Relaxed structures from a DFT study of an O vacancy holding one H in amorphous Ga2O3

They can include metastable forms and reference structures, such as a clean host or a free molecule. Learned potentials proposed many of the starting structures, and made any amorphous part.

A periodic cell (Ga72HO107, charge +1), relaxed in r2SCAN:
180
Lattice="12.8758 0 0 0 12.8758 0 0 0 12.8758" pbc="T T T"
O 0.067 3.083 0.013
O 5.332 7.482 0.029
Ga 10.947 9.561 0.035
O 1.732 0.776 0.144
Ga 1.112 7.666 0.094
O 2.973 3.506 0.183
O 7.97 6.233 0.291
O 2.55 8.928 0.288
O 1.175 11.058 0.347
Ga 11.323 2.27 0.671
O 12.451 8.638 0.657
Ga 1.532 2.438 0.863
Ga 4.764 3.139 0.929
O 2.593 6.499 0.88
O 8.319 12.121 0.925
O 12.024 0.519 1.003
Ga 3.815 7.863 1.006
O 4.673 1.258 1.134
Ga 6.996 10.819 1.086
O 10.78 4.367 1.18
Ga 6.828 7.382 1.171
O 6.352 4.129 1.294
O 9.526 2.115 1.413
Ga 12.21 5.485 1.504
O 7.502 9.076 1.475
O 10.343 9.507 1.829
Ga 8.868 0.547 2.129
Ga 2.648 5.137 2.12
Ga 1.302 10.653 2.134
O 5.636 11.487 2.14
O 11.289 6.797 2.447
O 3.879 3.74 2.536
O 0.811 4.857 2.466
Ga 11.853 8.564 2.487
Ga 5.535 0.431 2.553
O 11.736 2.398 2.626
O 4.465 8.65 2.58
O 1.568 2.342 2.729
O 6.337 6.48 2.74
O 2.84 11.355 2.699
O 7.199 1.193 2.773
Ga 11.976 0.333 2.863
Ga 7.02 4.733 2.865
O 0.856 8.939 2.875
Ga 8.851 9.29 2.857
Ga 10.016 3.276 2.969
Ga 4.328 10.47 3.041
O 8.832 4.783 3.051
O 12.826 11.507 3.154
O 10.173 12.829 3.307
Ga 0.124 3.403 3.531
O 3.383 6.273 3.452
O 8.017 10.695 3.614
Ga 10.072 6.078 3.677
O 8.803 7.59 3.652
Ga 3.182 2.437 3.764
Ga 4.987 7.204 3.804
O 4.421 0.947 3.935
O 11.221 4.483 4.022
O 6.446 3.663 4.269
O 11.286 9.197 4.31
O 9.253 2.221 4.403
H 0.033 6.891 4.354
Ga 7.416 2.032 4.508
Ga 1.073 8.021 4.513
O 12.251 0.956 4.652
Ga 12.493 10.555 4.739
O 6.083 8.38 4.774
O 4.517 10.961 4.849
Ga 10.373 0.765 5.088
O 2.279 1.381 5.134
O 6.922 0.31 5.226
O 3.125 3.808 5.224
Ga 3.222 5.622 5.218
Ga 7.671 7.461 5.153
Ga 7.863 11.498 5.205
O 0.444 3.877 5.3
Ga 3.576 12.752 5.31
O 10.657 6.515 5.428
O 5.044 6.035 5.515
O 2.314 7.205 5.611
O 0.981 9.554 5.586
Ga 11.865 5.023 5.804
Ga 10.51 8.321 5.781
Ga 0.558 0.202 5.941
O 7.767 5.706 5.875
Ga 5.358 9.72 5.892
Ga 6.258 4.52 5.988
O 2.075 11.917 6.012
O 9.373 12.176 5.976
O 12.038 11.712 6.076
Ga 1.71 2.832 6.183
O 8.705 8.584 6.182
O 6.891 10.545 6.53
O 6.865 2.708 6.576
Ga 6.302 0.839 6.872
O 10.36 1.463 6.875
O 4.547 0.358 6.982
Ga 1.884 10.354 7.143
O 0.556 1.588 7.15
O 0.01 6.094 7.154
O 4.559 8.667 7.165
O 11.238 9.166 7.221
Ga 1.529 7.109 7.325
O 11.104 4.256 7.386
Ga 5.013 6.88 7.618
Ga 9.367 0.093 7.672
O 3.07 6.129 7.679
Ga 8.303 6.075 7.703
O 6.907 7.363 7.726
Ga 7.56 9.175 7.727
O 5.283 4.893 7.759
Ga 11.706 10.901 7.798
O 2.41 3.146 7.87
O 7.678 0.693 8.08
Ga 11.058 2.571 8.142
O 0.607 11.319 8.129
O 1.494 8.707 8.213
O 3.493 10.769 8.195
Ga 7.807 2.682 8.334
O 9.921 6.669 8.27
Ga 3.44 4.509 8.368
Ga 11.59 5.725 8.516
O 7.75 4.573 8.589
Ga 3.907 12.536 8.615
O 10.613 12.133 8.697
Ga 1.277 1.982 8.898
Ga 10.576 8.496 8.882
O 8.92 9.225 8.951
Ga 4.57 9.352 9.018
O 2.293 0.391 9.212
O 9.436 2.409 9.208
O 6.426 9.888 9.188
O 12.333 2.255 9.396
O 6.221 2.629 9.377
Ga 6.005 4.474 9.522
O 11.951 7.404 9.48
O 4.74 7.468 9.484
O 11.718 9.968 9.628
Ga 0.482 8.987 9.817
Ga 1.058 11.996 9.756
O 5.271 12.61 9.88
O 4.071 4.361 10.047
O 12.306 4.937 10.123
O 1.588 2.968 10.505
Ga 7.93 9.758 10.467
O 1.548 10.418 10.547
Ga 10.8 11.857 10.614
O 8.932 11.248 10.697
O 4.222 9.722 10.842
O 12.659 12.733 10.809
Ga 5.779 1.593 10.853
Ga 12.64 3.272 10.972
O 6.384 5.577 10.952
Ga 5.724 7.316 11.014
Ga 9.193 2.108 11.056
Ga 12.221 6.492 11.147
O 0.852 7.739 11.136
O 7.39 8.107 11.143
Ga 5.225 11.236 11.118
O 3.945 1.467 11.242
Ga 3.258 3.213 11.233
O 7.455 1.11 11.421
O 9.96 0.501 11.552
O 10.318 6.133 11.593
O 10.83 2.978 11.722
O 8.449 3.734 11.828
O 9.781 8.817 11.761
Ga 8.89 7.272 11.91
Ga 8.335 12.445 11.937
O 5.537 3.209 12.038
Ga 2.61 10.356 12.032
O 6.757 10.966 12.092
O 11.35 11.183 12.3
Ga 6.894 4.49 12.412
Ga 9.988 4.533 12.404
O 3.911 11.654 12.423
Ga 12.871 12.336 12.637
Ga 3.48 0.491 12.763
O 0.052 6.066 12.832

A periodic cell (Ga72HO107, charge +1), relaxed in HSE06:
180
Lattice="12.8758 0 0 0 12.8758 0 0 0 12.8758" pbc="T T T"
O 0.067 3.085 0.005
O 5.338 7.492 0.03
O 1.732 0.787 0.15
Ga 1.113 7.669 0.081
Ga 10.971 9.549 0.052
O 2.974 3.505 0.174
O 7.968 6.246 0.285
O 2.554 8.926 0.264
O 1.171 11.069 0.358
Ga 11.334 2.276 0.685
O 12.478 8.646 0.686
Ga 1.531 2.446 0.859
Ga 4.764 3.145 0.923
O 2.596 6.507 0.866
O 8.312 12.131 0.925
O 12.026 0.523 1.01
Ga 3.815 7.872 0.996
O 4.671 1.267 1.14
Ga 6.993 10.83 1.093
O 10.792 4.362 1.17
Ga 6.834 7.393 1.167
O 6.349 4.141 1.29
O 9.538 2.121 1.427
Ga 12.209 5.489 1.495
O 7.505 9.087 1.474
O 10.356 9.492 1.839
Ga 8.868 0.554 2.122
Ga 2.646 5.145 2.102
Ga 1.297 10.655 2.142
O 5.638 11.491 2.155
O 3.869 3.747 2.521
O 0.811 4.866 2.453
O 11.299 6.793 2.452
Ga 11.867 8.556 2.505
Ga 5.532 0.434 2.554
O 11.744 2.399 2.636
O 4.472 8.65 2.569
O 1.571 2.363 2.722
O 6.351 6.482 2.731
O 2.841 11.337 2.698
O 7.198 1.189 2.773
Ga 11.967 0.322 2.867
Ga 7.034 4.734 2.855
O 0.861 8.949 2.901
Ga 8.856 9.289 2.853
Ga 10.026 3.274 2.978
O 8.844 4.783 3.046
Ga 4.33 10.467 3.045
O 12.823 11.502 3.164
O 10.164 12.841 3.303
O 3.382 6.288 3.427
Ga 0.129 3.419 3.522
O 8.029 10.685 3.624
Ga 10.081 6.077 3.675
O 8.81 7.592 3.652
Ga 3.178 2.438 3.754
Ga 4.998 7.195 3.787
O 4.413 0.944 3.929
O 11.224 4.483 4.021
O 6.471 3.667 4.262
O 11.3 9.188 4.322
O 9.254 2.223 4.409
H 0.03 6.903 4.358
Ga 7.42 2.033 4.495
Ga 1.086 8.021 4.528
O 12.24 0.93 4.657
Ga 12.506 10.544 4.745
O 6.076 8.362 4.78
O 4.51 10.947 4.854
Ga 10.369 0.77 5.089
O 2.284 1.385 5.125
Ga 7.673 7.458 5.144
O 6.924 0.321 5.226
O 3.108 3.808 5.2
Ga 3.231 5.612 5.171
Ga 7.864 11.505 5.202
O 0.435 3.867 5.294
Ga 3.567 12.758 5.312
O 10.666 6.51 5.423
O 5.041 6.004 5.476
O 2.305 7.16 5.62
O 1 9.552 5.593
Ga 11.869 5.018 5.807
Ga 10.514 8.311 5.783
Ga 0.546 0.193 5.949
O 7.761 5.713 5.878
Ga 5.36 9.711 5.89
Ga 6.256 4.53 5.978
O 2.068 11.922 6.011
O 9.366 12.193 5.97
O 12.046 11.691 6.084
Ga 1.708 2.829 6.171
O 8.709 8.562 6.18
O 6.901 10.527 6.511
O 6.843 2.723 6.58
Ga 6.295 0.86 6.862
O 10.375 1.454 6.885
O 4.548 0.357 6.98
O 0.575 1.583 7.143
O 0.014 6.085 7.159
O 4.574 8.672 7.181
O 11.229 9.162 7.223
Ga 1.878 10.362 7.151
Ga 1.53 7.103 7.338
O 11.109 4.253 7.386
Ga 9.367 0.096 7.668
Ga 8.297 6.076 7.702
Ga 5.006 6.896 7.673
O 6.905 7.361 7.732
Ga 7.568 9.162 7.708
O 5.271 4.919 7.763
O 3.074 6.176 7.761
Ga 11.701 10.892 7.805
O 2.395 3.176 7.857
O 7.679 0.708 8.058
Ga 11.045 2.578 8.15
O 0.6 11.322 8.135
O 1.476 8.71 8.208
O 3.49 10.775 8.189
Ga 7.795 2.688 8.333
O 9.917 6.659 8.266
Ga 3.429 4.528 8.373
Ga 11.59 5.721 8.515
O 7.735 4.576 8.58
Ga 3.898 12.539 8.61
O 10.578 12.1 8.701
Ga 1.28 1.991 8.884
Ga 10.578 8.486 8.88
O 8.921 9.21 8.94
Ga 4.582 9.376 9.027
O 2.286 0.394 9.21
O 9.424 2.419 9.208
O 6.439 9.892 9.167
O 12.335 2.258 9.383
O 6.218 2.635 9.379
Ga 5.996 4.475 9.517
O 11.943 7.391 9.477
O 4.766 7.499 9.519
O 11.72 9.958 9.621
Ga 0.483 8.993 9.815
Ga 1.049 12.002 9.759
O 5.252 12.619 9.88
O 4.069 4.346 10.043
O 12.301 4.93 10.124
Ga 7.912 9.749 10.427
O 1.584 2.968 10.494
O 1.54 10.428 10.552
Ga 10.787 11.836 10.622
O 8.931 11.198 10.744
O 4.215 9.768 10.83
O 12.647 12.718 10.814
Ga 5.778 1.605 10.855
Ga 12.637 3.265 10.965
O 6.385 5.567 10.954
Ga 5.755 7.31 11.032
Ga 9.189 2.092 11.052
Ga 12.209 6.487 11.142
O 0.83 7.744 11.132
Ga 5.204 11.272 11.14
Ga 3.247 3.208 11.228
O 7.414 8.117 11.159
O 3.95 1.475 11.255
O 7.449 1.1 11.406
O 9.935 0.476 11.528
O 10.312 6.098 11.58
O 10.832 2.95 11.725
O 8.453 3.714 11.842
O 9.864 8.761 11.765
Ga 8.914 7.265 11.917
Ga 8.313 12.432 11.933
O 5.548 3.205 12.043
Ga 2.599 10.371 12.036
O 6.731 11.006 12.11
O 11.348 11.173 12.308
Ga 6.903 4.481 12.41
Ga 9.998 4.507 12.396
O 3.89 11.671 12.434
Ga 12.854 12.33 12.641
Ga 3.475 0.507 12.774
O 0.04 6.082 12.827
